Relaxed structures from a DFT study of Sc vacancy in Al2Sc (Fd-3m)

They can include metastable forms and reference structures, such as a clean host or a free molecule. Learned potentials proposed many of the starting structures, and made any amorphous part.

A periodic cell (Al64Sc31), relaxed in r2SCAN:
95
Lattice="7.557 7.557 7.557 -7.557 7.557 7.557 -7.557 -7.557 7.557" pbc="T T T"
Sc 1.814 1.813 1.814
Al -0.969 0.968 2.871
Sc -0.005 3.764 3.764
Al -2.823 -2.822 4.706
Al -0.945 -0.944 4.717
Al 0.942 0.942 4.717
Al 2.82 2.821 4.706
Al -2.852 4.735 4.734
Al 4.704 4.705 4.705
Sc -1.9 1.899 5.68
Sc 1.874 5.658 5.657
Al -6.59 -4.686 6.588
Al -2.837 -0.944 6.606
Al -4.723 0.95 6.613
Al 0.942 2.834 6.606
Al -0.951 4.721 6.613
Al -2.841 6.613 6.613
Al 4.683 6.588 6.587
Sc -3.793 -3.792 7.552
Sc -0.002 -0.001 7.556
Sc -3.793 3.792 7.56
Sc 3.79 3.791 7.551
Sc -0.001 7.556 7.556
Al -8.526 -4.686 8.525
Al -6.615 -2.84 8.5
Al -4.723 -0.951 8.499
Al -2.836 0.943 8.506
Al -0.945 2.834 8.506
Al -6.59 4.685 8.524
Al 0.949 4.721 8.5
Al -4.686 6.588 8.525
Al 2.838 6.613 8.5
Al -2.84 8.499 8.5
Al 4.684 8.525 8.525
Sc -1.9 -1.9 9.432
Sc 1.897 1.898 9.432
Sc 5.741 5.742 9.37
Sc -5.66 1.876 9.455
Sc -1.877 5.657 9.455
Sc 1.874 9.456 9.455
Al -4.737 -2.851 10.378
Al -6.615 -0.951 10.391
Al -8.501 0.95 10.391
Al -0.945 0.943 10.396
Al -2.823 2.821 10.407
Al -4.707 4.704 10.407
Al 2.849 4.735 10.378
Al -6.59 6.587 10.428
Al 0.949 6.613 10.391
Al -0.951 8.5 10.391
Al -2.852 10.377 10.378
Al 4.704 10.408 10.408
Sc -3.767 -0.005 11.348
Sc -7.554 3.792 11.321
Sc 0.003 3.764 11.349
Sc -3.792 7.551 11.322
Sc 3.791 7.561 11.322
Sc -0.006 11.348 11.348
Al -0.97 -0.969 12.241
Al 0.967 0.968 12.242
Al -8.508 -0.944 12.278
Al -6.608 0.943 12.278
Al -4.708 2.821 12.292
Al 2.85 2.851 12.262
Al -2.823 4.706 12.291
Al -0.945 6.606 12.278
Al 0.942 8.506 12.278
Al 2.82 10.407 12.291
Sc -9.434 1.898 13.214
Sc -5.66 5.657 13.237
Sc 1.897 5.68 13.214
Sc -1.9 9.432 13.214
Sc -1.815 1.813 13.3
Sc 1.812 13.3 13.299
Al -12.243 0.968 14.145
Al -0.97 12.241 14.144
Al -4.719 0.943 14.17
Al -6.608 2.834 14.17
Al -8.502 4.721 14.163
Al -0.945 4.716 14.17
Al -2.836 6.606 14.17
Al -4.723 8.5 14.163
Al 0.942 10.396 14.17
Sc -3.766 3.764 15.118
Sc -0.001 7.556 15.113
Al -8.508 2.834 16.057
Al -6.615 4.722 16.063
Al -4.723 6.613 16.063
Al -2.836 8.506 16.057
Al -0.945 10.396 16.056
Sc -1.9 5.68 17.012
Al -2.823 10.407 17.935
Al -4.737 4.735 17.964
Al -6.615 6.613 17.953
Sc -3.793 7.561 18.905
